Relaxed surfaces of Th2Co2In (Cmmm)

Miller indices refer to the conventional cell with roughly a = 3.9 Å, b = 15.0 Å, c = 3.7 Å. A slab's termination, or an adsorbate's site, needn't be the most stable one. Unless it was free, the lattice is the bulk crystal's, which may come from another functional.

A (010) slab (2 Co, 1 In and 2 Th atoms), relaxed in RPBE with the first 2 atoms held:
5
Lattice="3.723 0 0 0 3.9549 0 0 0 20.9717" pbc="T T F"
Th 0 0 10.03
Co 1.862 1.977 10.592
In 1.862 1.977 7.742
Co 1.862 0 12.518
Th 0 1.977 13.088

A (010) slab (2 Co, 1 In and 2 Th atoms), relaxed in RPBE with the first 2 atoms held:
5
Lattice="3.723 0 0 0 3.9549 0 0 0 20.9717" pbc="T T F"
In 1.862 1.977 6.492
Th 0 0 8.78
Co 1.862 1.977 9.497
Co 1.862 0 11.3
Th 0 1.977 11.861

A (010) slab with N added as an adsorbate (4 Co, 2 In, 1 N and 4 Th atoms), relaxed in RPBE with the first 4 atoms held:
11
Lattice="3.723 3.9549 0 -3.723 3.9549 0 0 0 20.9717" pbc="T T F"
In -1.862 1.977 6.492
In 1.862 1.977 6.492
Th 0 0 8.78
Th 0 3.955 8.78
Co -1.862 5.858 9.461
Co -1.861 2.089 9.607
Co 1.861 4.119 10.871
Co -1.862 3.896 11.24
Th 0.102 1.878 12.11
Th -0.103 5.833 12.11
N 1.861 3.24 12.61

A (010) slab with N added as an adsorbate (4 Co, 2 In, 1 N and 4 Th atoms), relaxed in RPBE with the first 4 atoms held:
11
Lattice="3.723 3.9549 0 -3.723 3.9549 0 0 0 20.9717" pbc="T T F"
In -1.862 1.977 6.492
In 1.862 1.977 6.492
Th 0 0 8.78
Th 0 3.955 8.78
Co -1.862 1.977 9.421
Co 1.862 1.977 9.421
Co -1.789 3.955 11.058
Co 1.789 3.955 11.058
N 0 0 11.353
Th 0 2.157 12.003
Th 0 5.753 12.003

A (010) slab (4 Co, 2 In and 4 Th atoms), relaxed in RPBE with the first 4 atoms held:
10
Lattice="3.723 3.9549 0 -3.723 3.9549 0 0 0 20.9717" pbc="T T F"
In -1.862 1.977 6.492
In 1.862 1.977 6.492
Th 0 0 8.78
Th 0 3.955 8.78
Co 1.861 1.978 9.504
Co 1.862 5.931 9.509
Co -1.862 3.951 11.297
Co 1.861 3.954 11.3
Th -0.001 1.975 11.862
Th 0.001 5.93 11.861
